Relaxed structures from a DFT study of an O vacancy holding one H in amorphous In-Ga-Zn oxide (In:Ga:Zn = 1:3:6)

They can include metastable forms and reference structures, such as a clean host or a free molecule. Learned potentials proposed many of the starting structures, and made any amorphous part.

A periodic cell (Ga21HIn7O83Zn42, charge +1), relaxed in r2SCAN:
154
Lattice="12.5908 0 0 0 12.5908 0 0 0 12.5908" pbc="T T T"
Zn 4.517 1.577 0.022
O 7.435 7.345 0.064
O 2.643 7.517 0.19
Zn 1.432 0.496 0.399
Ga 1.197 6.455 0.501
O 10.698 9.308 0.634
O 11.108 4.32 0.675
Zn 0.202 3.405 1.038
Zn 10.69 7.353 1.036
O 7.699 0.371 1.242
Ga 9.493 0.823 1.194
Ga 11.742 10.763 1.154
O 1.533 4.903 1.403
Zn 8.963 10.25 1.368
Zn 4.711 10.946 1.39
O 8.262 4.142 1.505
O 5.463 9.076 1.459
O 10.279 11.808 1.513
Ga 6.499 3.368 1.563
O 3.825 2.228 1.656
In 7.471 6.2 1.731
O 5.695 5.013 1.792
O 12.54 7.042 1.793
O 2.934 10.207 1.775
In 3.574 8.272 1.884
Zn 2.887 3.764 2.112
O 9.401 6.772 2.307
O 1.77 0.18 2.353
Zn 10.015 3.833 2.428
O 0.114 10.299 2.649
O 9.93 1.868 2.666
Zn 6.715 0.502 2.903
O 0.914 3.058 2.949
O 5.014 12.124 2.891
Zn 3.602 0.939 3.021
Zn 0.238 5.233 3.044
Ga 1.809 10.959 2.994
O 6.502 2.411 3.11
O 8.073 10.104 3.076
Zn 6.482 8.975 3.225
O 3.409 6.795 3.252
Zn 12.517 8.447 3.263
Zn 0.62 1.266 3.42
Zn 4.885 5.596 3.446
O 6.693 7.01 3.57
O 11.069 4.78 3.692
O 3.663 3.993 3.943
Ga 10.101 6.335 3.931
Ga 10.133 1.127 4.306
O 1.474 8.489 4.43
O 11.08 7.782 4.453
Ga 8.317 10.998 4.641
O 11.919 0.916 4.7
In 5.338 2.912 4.728
Zn 1.93 3.677 4.71
O 5.398 9.514 4.735
O 2.562 11.162 4.661
O 7.303 12.578 4.723
Ga 2.341 6.948 4.761
O 1.108 5.519 4.865
In 4.687 11.456 4.875
O 9.912 11.95 4.949
O 4.166 1.133 4.962
O 5.77 4.981 5.238
O 8.91 5.582 5.151
Ga 7.17 6.191 5.157
O 9.319 2.176 5.615
Zn 1.7 9.858 5.83
O 12.366 10.295 5.891
Ga 7.838 1.127 6.133
O 1.561 2.476 6.092
O 7.912 9.97 6.093
Ga 11.382 11.808 6.145
Zn 12.26 2.168 6.186
Zn 9.728 4.087 6.178
O 3.299 6.764 6.295
In 11.348 8.56 6.332
O 6.475 2.331 6.4
Zn 6.152 8.961 6.416
Zn 4.428 5.198 6.639
Zn 0.214 5.571 6.682
O 7.075 7.13 6.723
O 11.581 3.896 6.827
O 5 11.69 6.934
In 4.067 1.156 7.109
O 12.095 0.505 7.259
O 3.927 3.388 7.414
O 12.574 7.349 7.398
O 9.681 8.306 7.583
O 2.361 9.245 7.611
O 10.413 10.99 7.648
O 8.087 0.219 7.709
Zn 2.02 3.327 7.732
Ga 8.848 10.015 7.652
Ga 8.563 6.874 7.809
O 9.159 5.12 7.934
Ga 3.585 7.662 7.931
O 2.596 12.503 7.936
Zn 3.573 10.73 8
O 5.077 8.78 8.063
Zn 6.492 2.702 8.297
Ga 0.936 0.407 8.399
O 1.047 4.899 8.42
O 4.462 5.996 8.454
In 6.367 12.048 8.649
Zn 12.136 3.555 8.696
Zn 0.87 8.386 8.743
O 5.291 1.266 8.832
O 7.542 10.153 8.943
O 0.978 2.149 9.095
Zn 6.188 6.041 9.161
Zn 4.169 4.094 9.306
Ga 11.054 11.557 9.309
O 8.184 2.68 9.376
Zn 8.838 0.9 9.471
Ga 9.261 4.157 9.495
O 7.691 7.134 9.469
O 2.444 7.311 9.547
O 0.318 11.606 9.489
O 6.042 4.169 9.56
Zn 6.254 8.722 9.685
O 4.72 11.111 9.651
O 10.671 0.667 9.821
Ga 1.767 5.609 9.991
H 4.927 10.27 10.114
O 10.973 3.811 10.177
O 10.266 10.282 10.368
O 2.759 4.145 10.544
O 0.315 8.949 10.549
O 7.539 12.434 10.575
Zn 8.428 10.56 10.689
Zn 1.853 2.457 10.871
Zn 6.986 3.336 11.004
Ga 0.866 10.665 10.984
O 8.5 4.725 11.111
Zn 2.627 8.466 11.132
O 2.646 10.362 11.133
Zn 3.731 11.961 11.077
Zn 11.349 1.757 11.231
Zn 8.508 6.721 11.249
Zn 11.066 8.754 11.224
O 0.613 5.929 11.402
Zn 11.387 5.272 11.517
O 10.417 6.97 11.648
O 2.863 0.97 11.665
O 0.403 2.076 12.229
Zn 6.293 8.831 12.202
O 9.732 1.817 12.293
Ga 6.978 12.2 12.324
O 6.179 2.581 12.504
Zn 9.362 3.679 12.519
O 7.665 10.424 12.479
O 0.258 11.548 12.483
O 5.143 12.19 12.519

A periodic cell (Ga21HIn7O83Zn42, charge +1), relaxed in HSE06:
154
Lattice="12.5908 0 0 0 12.5908 0 0 0 12.5908" pbc="T T T"
Zn 4.505 1.571 0.031
O 7.347 7.296 0.044
O 2.739 7.53 0.174
Zn 1.412 0.463 0.367
Ga 1.255 6.51 0.456
O 10.68 9.299 0.642
O 11.12 4.328 0.657
Zn 0.241 3.45 0.983
Zn 10.714 7.346 1.036
Ga 11.742 10.744 1.132
O 7.691 0.32 1.238
Ga 9.472 0.82 1.192
O 1.564 4.944 1.353
Zn 8.949 10.264 1.35
Zn 4.689 10.955 1.431
O 10.282 11.808 1.438
O 8.263 4.15 1.513
O 5.437 9.086 1.51
Ga 6.5 3.376 1.563
O 3.808 2.236 1.65
In 7.473 6.197 1.734
O 5.705 5.018 1.8
O 12.584 7.078 1.757
O 2.919 10.209 1.817
In 3.551 8.285 1.915
Zn 2.904 3.796 2.1
O 1.756 0.191 2.344
O 9.396 6.782 2.291
Zn 10.028 3.802 2.424
O 9.881 1.844 2.679
O 0.087 10.312 2.654
Zn 6.718 0.506 2.912
O 0.945 3.111 2.908
O 5.007 12.135 2.922
Zn 3.599 0.956 3.021
Zn 0.257 5.255 3.005
Ga 1.774 10.984 2.997
O 6.48 2.411 3.1
O 8.101 10.111 3.089
Zn 6.505 8.982 3.244
O 3.428 6.824 3.283
Zn 12.506 8.456 3.267
Zn 0.61 1.323 3.367
Zn 4.895 5.609 3.453
O 11.081 4.801 3.641
O 6.723 7.012 3.571
O 3.682 4.001 3.94
Ga 10.097 6.329 3.909
Ga 10.143 1.128 4.325
O 1.457 8.48 4.438
O 11.065 7.773 4.455
O 7.383 0.014 4.704
O 11.927 1.01 4.655
In 5.345 2.918 4.725
Zn 1.936 3.696 4.69
O 5.408 9.538 4.735
Ga 8.354 11.008 4.651
O 2.525 11.157 4.667
O 1.107 5.527 4.848
Ga 2.333 6.95 4.769
In 4.631 11.441 4.873
O 4.166 1.15 4.97
O 9.959 11.946 4.976
O 8.922 5.567 5.135
O 5.781 4.987 5.237
Ga 7.189 6.182 5.154
O 9.336 2.176 5.636
Zn 1.652 9.849 5.835
O 12.315 10.25 5.965
Ga 7.847 1.144 6.129
O 1.565 2.515 6.085
O 7.939 9.996 6.111
Zn 12.276 2.168 6.181
Zn 9.73 4.09 6.197
Ga 11.342 11.76 6.238
O 3.279 6.742 6.303
In 11.339 8.492 6.346
O 6.506 2.367 6.375
Zn 6.173 8.973 6.4
Zn 4.432 5.191 6.634
Zn 0.229 5.556 6.683
O 7.104 7.148 6.699
O 11.583 3.901 6.844
O 4.972 11.694 6.913
In 4.036 1.155 7.095
O 12.117 0.492 7.239
O 3.922 3.381 7.417
O 12.582 7.326 7.41
O 9.675 8.31 7.608
O 2.36 9.238 7.601
O 8.057 0.226 7.705
Zn 2.014 3.329 7.738
Ga 8.843 10.016 7.687
O 10.381 11.02 7.738
Ga 8.543 6.891 7.833
Ga 3.582 7.653 7.916
O 2.572 12.517 7.923
O 9.13 5.138 7.957
O 5.061 8.78 8.021
Zn 3.54 10.745 7.987
Zn 6.491 2.686 8.282
Ga 0.917 0.397 8.427
O 1.069 4.912 8.437
O 4.49 5.992 8.442
In 6.343 12.052 8.62
Zn 12.149 3.582 8.711
O 5.28 1.257 8.784
Zn 0.903 8.361 8.77
O 7.497 10.14 8.949
O 0.971 2.149 9.092
Zn 6.198 5.978 9.191
Zn 4.16 4.091 9.295
O 8.188 2.671 9.367
Ga 11.072 11.536 9.402
Zn 8.834 0.885 9.458
Ga 9.252 4.151 9.499
O 7.642 7.152 9.482
O 6.027 4.126 9.574
O 2.518 7.332 9.574
Zn 6.188 8.697 9.633
O 4.707 11.137 9.63
O 0.333 11.619 9.556
O 10.663 0.657 9.843
Ga 1.797 5.641 9.997
H 4.879 10.291 10.075
O 10.964 3.834 10.173
O 10.202 10.299 10.416
O 2.758 4.152 10.543
O 0.177 8.961 10.454
O 7.503 12.438 10.577
Zn 8.374 10.583 10.686
Zn 1.855 2.451 10.863
Zn 6.989 3.297 11.004
Ga 0.921 10.536 10.98
O 8.478 4.711 11.105
Zn 3.272 8.425 11.118
O 2.701 10.271 11.1
Zn 3.703 11.926 11.099
Zn 11.325 1.767 11.247
Zn 11.009 8.749 11.218
Zn 8.481 6.701 11.265
O 0.627 5.958 11.389
Zn 11.405 5.298 11.504
O 2.862 0.959 11.656
O 10.379 6.96 11.653
O 0.401 2.066 12.223
O 9.715 1.836 12.313
Zn 6.208 8.797 12.264
Ga 6.944 12.181 12.323
O 6.179 2.571 12.519
Zn 9.369 3.706 12.525
O 7.595 10.385 12.464
O 0.32 11.451 12.478
O 5.118 12.172 12.533

A periodic cell (Ga21HIn7O83Zn42, charge +1), relaxed in r2SCAN:
154
Lattice="12.5908 0 0 0 12.5908 0 0 0 12.5908" pbc="T T T"
O 2.732 7.499 0.14
Zn 1.465 0.426 0.292
Ga 1.256 6.472 0.451
O 11.106 4.293 0.689
O 10.689 9.253 0.716
Zn 0.248 3.426 0.957
Zn 10.714 7.284 1.066
Ga 11.748 10.734 1.131
O 7.7 0.338 1.19
Ga 9.495 0.798 1.184
O 1.564 4.904 1.347
Zn 8.958 10.224 1.371
Zn 4.721 10.944 1.389
Ga 6.42 3.378 1.507
O 8.209 4.136 1.473
O 5.474 9.061 1.523
O 10.285 11.782 1.482
O 3.884 2.261 1.58
In 7.426 6.197 1.71
O 5.645 5.04 1.803
O 12.585 7.018 1.766
O 2.943 10.205 1.754
In 3.573 8.267 1.859
Zn 2.903 3.766 2.072
O 1.813 0.203 2.283
O 9.36 6.715 2.283
Zn 9.973 3.796 2.412
O 0.135 10.308 2.639
O 9.86 1.834 2.682
Zn 6.756 0.502 2.879
Zn 3.659 0.974 2.949
O 0.943 3.104 2.934
Ga 1.819 11.003 2.945
O 5.04 12.129 2.875
O 6.479 2.408 3.049
Zn 0.204 5.149 3.033
O 8.105 10.114 3.113
Zn 12.516 8.446 3.169
Zn 0.625 1.286 3.295
O 3.344 6.869 3.297
Zn 6.507 8.995 3.267
Zn 4.815 5.633 3.451
O 6.722 7.027 3.589
O 10.992 4.762 3.708
O 3.667 3.996 3.91
Ga 10.058 6.343 3.926
Ga 10.18 1.114 4.323
O 11.018 7.831 4.319
O 11.97 1.018 4.617
O 2.575 11.115 4.614
In 5.36 2.929 4.695
Zn 1.965 3.631 4.723
O 1.195 8.42 4.658
Ga 8.341 10.998 4.69
O 7.342 12.587 4.706
Ga 2.226 6.948 4.773
O 5.43 9.546 4.768
O 4.164 1.164 4.903
O 1.083 5.45 4.853
In 4.688 11.485 4.859
O 9.943 11.953 5.036
O 5.744 5.014 5.21
Ga 7.142 6.207 5.181
O 8.954 5.734 5.33
O 9.349 2.159 5.625
Zn 1.7 9.937 5.868
O 12.368 10.338 6.046
Ga 7.845 1.134 6.128
Zn 12.394 2.119 6.154
O 1.707 2.435 6.154
Zn 9.818 4.02 6.151
In 11.591 8.453 6.175
O 7.905 9.991 6.163
O 6.545 2.407 6.335
O 3.231 6.778 6.266
Ga 11.283 11.75 6.347
Zn 6.155 9.042 6.473
Zn 4.349 5.221 6.582
Zn 0.26 5.505 6.709
O 11.675 3.836 6.806
O 7.084 7.039 6.838
O 4.947 11.781 6.897
In 3.92 1.218 7.044
O 12.089 0.521 7.263
O 3.956 3.463 7.391
O 0.039 7.268 7.433
O 9.814 8.233 7.368
Ga 8.811 6.731 7.544
O 2.333 9.275 7.633
O 8.016 0.208 7.713
Ga 8.892 9.865 7.692
Zn 2.073 3.346 7.815
O 10.331 11.005 7.833
O 9.272 4.997 7.91
Ga 3.501 7.684 7.894
O 2.543 12.491 7.914
O 5.025 8.763 8.011
Zn 3.573 10.769 8.056
Zn 6.466 2.82 8.213
O 4.458 6.071 8.383
Ga 0.898 0.377 8.452
O 1.064 4.884 8.466
In 6.246 12.23 8.638
Zn 12.156 3.523 8.698
Zn 6.279 6.311 8.735
O 5.196 1.437 8.762
Zn 0.872 8.352 8.803
O 0.995 2.133 9.109
O 7.642 9.676 9.051
Zn 4.298 4.254 9.294
H 7.843 8.127 9.302
O 8.139 2.636 9.371
O 6.196 4.404 9.382
O 7.979 7.118 9.359
Zn 8.832 0.864 9.463
Ga 9.27 4.068 9.493
Ga 11.052 11.524 9.489
O 2.491 7.334 9.587
O 4.86 11.05 9.578
O 0.318 11.597 9.571
O 10.67 0.677 9.833
Zn 5.575 9.232 9.837
Ga 1.816 5.627 10.007
O 10.99 3.761 10.184
O 2.845 4.145 10.493
O 0.168 8.931 10.49
O 7.526 12.342 10.524
O 10.241 10.331 10.587
Zn 8.365 10.462 10.676
Zn 1.953 2.435 10.838
Zn 6.902 3.471 10.914
Ga 0.936 10.513 10.982
Zn 3.83 11.832 10.989
O 8.53 4.698 11.091
Zn 3.339 8.423 11.111
O 2.714 10.255 11.06
Zn 11.378 1.784 11.22
Zn 8.523 6.656 11.273
Zn 11.02 8.723 11.284
O 0.626 5.886 11.395
Zn 11.399 5.237 11.516
O 2.908 0.877 11.577
O 10.412 6.923 11.692
O 0.465 2.061 12.195
Zn 6.177 8.774 12.246
O 9.769 1.806 12.304
Ga 6.979 12.132 12.292
O 6.131 2.657 12.408
Zn 4.521 1.55 12.523
Zn 9.337 3.647 12.52
O 7.604 10.335 12.482
O 0.324 11.441 12.475
O 5.153 12.164 12.504
O 7.328 7.275 12.572

A periodic cell (Ga21HIn7O83Zn42, charge +1), relaxed in HSE06:
154
Lattice="12.5908 0 0 0 12.5908 0 0 0 12.5908" pbc="T T T"
O 7.332 7.257 0.006
O 2.729 7.503 0.154
Zn 1.473 0.427 0.293
Ga 1.258 6.471 0.451
O 11.113 4.286 0.673
O 10.698 9.259 0.708
Zn 0.26 3.429 0.941
Zn 10.716 7.293 1.058
Ga 11.751 10.736 1.125
O 7.698 0.325 1.194
Ga 9.488 0.792 1.192
O 1.568 4.907 1.341
Zn 8.965 10.231 1.382
Zn 4.722 10.942 1.418
Ga 6.443 3.388 1.507
O 8.225 4.136 1.485
O 5.468 9.059 1.544
O 10.29 11.783 1.471
O 3.841 2.24 1.575
In 7.444 6.192 1.728
O 5.672 5.043 1.808
O 12.589 7.024 1.756
O 2.946 10.197 1.779
In 3.574 8.268 1.859
Zn 2.91 3.77 2.078
O 1.8 0.193 2.292
O 9.37 6.722 2.284
Zn 9.995 3.776 2.41
O 0.13 10.308 2.631
O 9.848 1.817 2.693
Zn 6.752 0.505 2.889
O 0.951 3.107 2.922
Ga 1.809 10.998 2.949
O 5.037 12.128 2.903
Zn 3.652 0.968 2.956
O 6.454 2.408 3.039
Zn 0.22 5.155 3.027
O 8.12 10.102 3.13
Zn 12.513 8.446 3.175
Zn 0.619 1.296 3.293
O 3.374 6.876 3.292
Zn 6.514 8.986 3.284
Zn 4.838 5.636 3.453
O 6.747 7.017 3.603
O 11.011 4.765 3.683
O 3.681 3.998 3.91
Ga 10.066 6.327 3.917
Ga 10.172 1.101 4.333
O 11.031 7.803 4.338
O 11.96 1.031 4.608
O 1.242 8.429 4.606
O 2.56 11.119 4.619
O 7.386 0.007 4.699
In 5.364 2.931 4.691
Zn 1.969 3.639 4.711
Ga 8.35 10.996 4.698
O 1.101 5.463 4.845
Ga 2.248 6.951 4.758
O 5.438 9.564 4.775
O 4.166 1.179 4.913
In 4.655 11.474 4.865
O 9.959 11.936 5.035
O 5.75 5.009 5.213
Ga 7.162 6.181 5.187
O 8.956 5.685 5.288
O 9.355 2.145 5.638
Zn 1.68 9.913 5.855
Ga 7.844 1.137 6.13
O 1.687 2.45 6.142
O 12.345 10.304 6.051
Zn 12.382 2.116 6.152
Zn 9.812 4.019 6.157
In 11.546 8.442 6.189
O 7.915 9.995 6.174
O 6.559 2.421 6.319
O 3.233 6.788 6.259
Ga 11.283 11.732 6.349
Zn 6.16 9.051 6.473
Zn 4.343 5.223 6.573
Zn 0.264 5.508 6.698
O 11.667 3.84 6.806
O 7.105 7.012 6.841
O 4.936 11.793 6.887
In 3.916 1.225 7.033
O 12.094 0.502 7.25
O 3.935 3.461 7.38
O 0.033 7.278 7.413
O 9.8 8.23 7.386
Ga 8.799 6.738 7.605
O 2.349 9.28 7.625
O 7.988 0.214 7.718
Ga 8.889 9.867 7.706
Zn 2.053 3.343 7.807
O 10.325 11.006 7.835
O 9.272 5.007 7.926
Ga 3.507 7.687 7.886
O 2.539 12.519 7.906
O 5.045 8.737 8.01
Zn 3.557 10.794 8.056
Zn 6.472 2.829 8.2
Ga 0.893 0.386 8.445
O 4.443 6.067 8.373
O 1.058 4.891 8.462
In 6.222 12.258 8.634
O 5.189 1.454 8.735
Zn 12.149 3.542 8.699
Zn 6.261 6.315 8.729
Zn 0.881 8.351 8.787
O 0.981 2.136 9.102
O 7.658 9.654 9.069
Zn 4.29 4.25 9.271
H 7.833 8.135 9.32
O 8.133 2.643 9.37
O 6.186 4.406 9.375
O 7.96 7.125 9.379
Zn 8.812 0.866 9.469
Ga 9.262 4.068 9.501
Ga 11.051 11.532 9.485
O 2.49 7.329 9.577
O 4.856 11.067 9.563
O 0.313 11.616 9.572
O 10.653 0.675 9.834
Zn 5.584 9.254 9.826
Ga 1.818 5.625 10
O 10.979 3.772 10.181
O 2.838 4.141 10.475
O 0.167 8.948 10.468
O 7.506 12.339 10.529
O 10.242 10.336 10.574
Zn 8.37 10.477 10.681
Zn 1.952 2.422 10.829
Zn 6.887 3.488 10.912
O 2.705 10.253 11.048
Ga 0.933 10.521 10.972
Zn 3.837 11.815 11.01
O 8.524 4.691 11.096
Zn 3.321 8.417 11.114
Zn 11.366 1.779 11.227
Zn 8.52 6.648 11.288
Zn 11.028 8.732 11.277
O 0.637 5.891 11.393
Zn 11.407 5.249 11.51
O 2.918 0.875 11.575
O 10.411 6.931 11.683
O 0.465 2.054 12.19
O 9.77 1.803 12.322
Zn 6.186 8.759 12.274
Ga 6.976 12.119 12.299
O 6.128 2.672 12.416
Zn 4.525 1.548 12.537
Zn 9.344 3.648 12.523
O 7.612 10.335 12.487
O 0.33 11.435 12.473
O 5.155 12.155 12.52

A periodic cell (Ga21HIn7O83Zn42, charge +1), relaxed in r2SCAN:
154
Lattice="12.5908 0 0 0 12.5908 0 0 0 12.5908" pbc="T T T"
O 2.771 7.517 0.143
Zn 1.462 0.429 0.308
Ga 1.278 6.509 0.427
O 11.124 4.316 0.655
O 10.671 9.296 0.653
Zn 0.252 3.432 0.948
Zn 10.782 7.352 1.048
Ga 11.748 10.75 1.121
O 7.706 0.3 1.231
Ga 9.49 0.808 1.18
O 1.571 4.933 1.321
Zn 8.952 10.272 1.362
Zn 4.68 10.968 1.41
Ga 6.458 3.34 1.518
O 8.264 4.111 1.508
O 5.453 9.073 1.506
O 10.282 11.795 1.465
O 3.89 2.25 1.595
O 5.712 5.029 1.756
O 0.028 7.084 1.751
O 2.92 10.222 1.785
In 7.526 6.112 1.859
In 3.534 8.291 1.912
Zn 2.886 3.752 2.057
O 1.798 0.201 2.295
O 9.397 6.844 2.268
Zn 10.055 3.772 2.41
O 0.097 10.325 2.644
O 9.881 1.838 2.671
Zn 6.737 0.499 2.906
O 0.963 3.102 2.886
O 5.024 12.134 2.9
Zn 3.631 0.977 2.981
Zn 0.277 5.232 2.976
Ga 1.786 10.999 2.984
O 6.492 2.409 3.076
O 8.083 10.124 3.083
O 3.405 6.795 3.25
Zn 0.631 1.303 3.323
Zn 12.516 8.474 3.259
Zn 6.492 8.997 3.26
Zn 4.863 5.584 3.426
O 11.086 4.815 3.604
O 6.728 7.026 3.595
O 3.676 3.981 3.889
Ga 10.106 6.339 3.9
Ga 10.163 1.127 4.321
O 11.076 7.784 4.432
O 1.476 8.512 4.41
O 11.955 1.021 4.624
O 7.365 0.017 4.711
In 5.35 2.918 4.716
Zn 1.954 3.679 4.69
Ga 2.306 6.952 4.737
O 5.393 9.522 4.748
Ga 8.346 11.013 4.658
O 2.524 11.182 4.655
O 1.098 5.51 4.821
O 4.156 1.165 4.931
In 4.644 11.459 4.869
O 9.957 11.949 4.977
O 8.912 5.554 5.098
O 5.752 5.006 5.21
Ga 7.178 6.183 5.191
O 9.355 2.177 5.632
Zn 1.674 9.878 5.837
O 12.329 10.267 5.934
Ga 7.857 1.152 6.14
O 1.617 2.499 6.099
O 7.932 9.963 6.094
Zn 12.317 2.163 6.159
Zn 9.751 4.082 6.183
O 3.243 6.751 6.272
In 11.348 8.511 6.341
Ga 11.332 11.754 6.252
O 6.536 2.404 6.36
Zn 6.17 8.971 6.426
Zn 4.4 5.211 6.611
Zn 0.237 5.557 6.666
O 11.618 3.894 6.806
O 7.092 7.105 6.764
O 4.962 11.753 6.893
In 3.998 1.177 7.085
O 12.109 0.504 7.225
O 3.943 3.422 7.396
O 0.015 7.327 7.389
O 9.687 8.31 7.6
O 2.321 9.269 7.606
O 8.057 0.221 7.708
Ga 8.805 9.999 7.698
O 10.367 10.997 7.74
Zn 2.039 3.352 7.753
O 9.206 5.113 7.92
Ga 8.594 6.869 7.859
Ga 3.503 7.674 7.887
O 2.563 12.507 7.934
O 5.008 8.76 7.978
Zn 3.573 10.752 8.048
Zn 6.463 2.791 8.247
Ga 0.907 0.395 8.427
O 1.066 4.92 8.427
O 4.428 6.028 8.415
In 6.304 12.119 8.64
Zn 12.147 3.578 8.688
O 5.261 1.361 8.79
Zn 0.872 8.376 8.779
O 7.448 10.13 8.937
Zn 6.154 6.252 9.04
O 0.972 2.156 9.084
O 8.165 2.674 9.347
Zn 4.218 4.152 9.297
Ga 11.048 11.533 9.407
Zn 8.832 0.893 9.454
Ga 9.253 4.139 9.481
O 6.093 4.3 9.505
O 7.747 7.108 9.497
O 0.312 11.606 9.54
O 2.49 7.36 9.581
O 4.816 11.028 9.585
O 10.671 0.677 9.811
Zn 5.667 9.227 9.753
Ga 1.801 5.651 9.985
O 10.973 3.823 10.166
O 2.784 4.158 10.521
O 0.14 8.955 10.461
O 10.181 10.318 10.455
Zn 8.327 10.533 10.637
O 7.537 12.437 10.588
Zn 1.914 2.432 10.829
Zn 6.947 3.345 10.934
Ga 0.916 10.532 10.965
Zn 3.812 11.853 10.961
O 8.502 4.687 11.119
Zn 3.337 8.461 11.107
O 2.688 10.272 11.095
Zn 11.373 1.758 11.213
Zn 8.534 6.663 11.178
Zn 10.983 8.762 11.232
O 0.609 5.956 11.373
Zn 11.397 5.279 11.504
O 2.897 0.89 11.578
O 10.354 6.962 11.698
O 0.446 2.058 12.191
Zn 6.08 8.937 12.221
O 9.762 1.81 12.297
H 6.338 6.494 12.283
Ga 6.964 12.162 12.314
O 6.173 2.573 12.45
Zn 4.508 1.531 12.541
Zn 9.374 3.66 12.511
O 7.089 7.052 12.543
O 7.587 10.314 12.455
O 0.303 11.465 12.456
O 5.138 12.149 12.512

A periodic cell (Ga21HIn7O83Zn42, charge +1), relaxed in HSE06:
154
Lattice="12.5908 0 0 0 12.5908 0 0 0 12.5908" pbc="T T T"
O 2.764 7.513 0.156
Zn 1.471 0.43 0.309
Ga 1.273 6.504 0.432
O 11.126 4.316 0.647
O 10.683 9.3 0.653
Zn 0.258 3.439 0.931
Zn 10.775 7.355 1.042
Ga 11.754 10.75 1.12
O 7.706 0.294 1.232
Ga 9.485 0.806 1.191
O 1.571 4.933 1.318
Zn 8.962 10.28 1.367
Zn 4.688 10.966 1.435
Ga 6.468 3.353 1.518
O 8.267 4.114 1.517
O 5.457 9.071 1.516
O 10.292 11.799 1.454
O 3.844 2.226 1.591
O 0.024 7.083 1.746
O 5.724 5.037 1.758
O 2.931 10.209 1.808
In 7.534 6.107 1.867
In 3.55 8.287 1.899
Zn 2.886 3.75 2.063
O 1.788 0.191 2.305
O 9.395 6.838 2.266
Zn 10.063 3.759 2.412
O 0.101 10.32 2.638
O 9.865 1.828 2.683
Zn 6.736 0.507 2.912
O 0.963 3.109 2.878
O 5.025 12.13 2.928
Zn 3.632 0.97 2.992
Zn 0.276 5.23 2.978
Ga 1.784 10.994 2.982
O 6.458 2.413 3.065
O 8.1 10.12 3.093
Zn 0.626 1.312 3.316
O 3.423 6.825 3.261
Zn 12.513 8.47 3.258
Zn 6.507 8.994 3.269
Zn 4.868 5.591 3.427
O 11.083 4.822 3.595
O 6.747 7.019 3.595
O 3.685 3.987 3.887
Ga 10.101 6.337 3.894
Ga 10.158 1.12 4.33
O 11.062 7.782 4.43
O 1.455 8.497 4.427
O 11.947 1.045 4.609
O 7.418 0.037 4.696
In 5.349 2.924 4.716
Zn 1.956 3.687 4.681
Ga 2.312 6.955 4.737
O 5.403 9.53 4.748
Ga 8.361 11.017 4.659
O 2.518 11.166 4.653
O 1.107 5.516 4.817
O 4.16 1.178 4.943
In 4.619 11.438 4.873
O 9.979 11.938 4.976
O 8.913 5.549 5.091
O 5.752 5.009 5.209
Ga 7.184 6.174 5.19
O 9.362 2.173 5.639
Zn 1.651 9.869 5.839
O 12.307 10.246 5.97
Ga 7.856 1.165 6.136
O 1.603 2.515 6.089
O 7.94 9.979 6.096
Zn 12.312 2.16 6.154
Zn 9.748 4.081 6.189
O 6.551 2.429 6.342
O 3.237 6.749 6.274
In 11.342 8.485 6.331
Ga 11.321 11.738 6.271
Zn 6.18 8.971 6.422
Zn 4.396 5.211 6.612
Zn 0.24 5.549 6.668
O 11.613 3.893 6.812
O 7.109 7.106 6.752
O 4.958 11.754 6.879
In 4.002 1.171 7.078
O 12.116 0.492 7.213
O 3.932 3.416 7.395
O 12.584 7.318 7.392
O 9.684 8.313 7.584
O 2.327 9.267 7.607
O 8.034 0.243 7.707
Ga 8.809 10 7.696
Zn 2.03 3.338 7.75
O 10.349 11.018 7.756
O 9.199 5.119 7.926
Ga 8.594 6.874 7.859
Ga 3.509 7.675 7.882
O 2.56 12.518 7.915
O 5.009 8.758 7.968
Zn 3.571 10.76 8.047
Zn 6.468 2.786 8.239
Ga 0.906 0.394 8.416
O 1.065 4.913 8.429
O 4.433 6.033 8.411
In 6.3 12.12 8.628
Zn 12.145 3.581 8.692
O 5.265 1.354 8.759
Zn 0.874 8.367 8.769
O 7.458 10.146 8.932
O 0.968 2.148 9.077
Zn 6.157 6.238 9.051
O 8.163 2.683 9.349
Zn 4.214 4.16 9.282
Ga 11.046 11.542 9.415
Zn 8.82 0.898 9.451
Ga 9.246 4.144 9.482
O 6.086 4.294 9.501
O 7.751 7.104 9.493
O 0.307 11.622 9.543
O 2.486 7.345 9.572
O 4.819 11.04 9.574
Zn 5.68 9.241 9.733
O 10.658 0.677 9.818
Ga 1.798 5.64 9.983
O 10.963 3.841 10.159
O 0.144 8.968 10.449
O 2.781 4.15 10.509
O 10.183 10.323 10.453
Zn 8.333 10.55 10.633
O 7.528 12.439 10.592
Zn 1.917 2.415 10.82
Zn 6.941 3.352 10.932
Ga 0.914 10.541 10.957
Zn 3.826 11.834 10.981
O 8.5 4.684 11.121
Zn 3.293 8.448 11.104
O 2.68 10.269 11.087
Zn 11.364 1.748 11.227
Zn 8.529 6.658 11.18
Zn 10.992 8.769 11.229
O 0.618 5.955 11.375
Zn 11.399 5.291 11.496
O 2.907 0.882 11.577
O 10.352 6.969 11.691
O 0.449 2.052 12.188
Zn 6.1 8.93 12.235
O 9.766 1.813 12.319
H 6.341 6.487 12.309
Ga 6.967 12.153 12.317
O 6.165 2.593 12.457
Zn 9.378 3.666 12.515
O 7.599 10.32 12.455
O 0.311 11.457 12.458
O 5.146 12.141 12.527
Zn 4.512 1.528 12.554
O 7.095 7.036 12.559
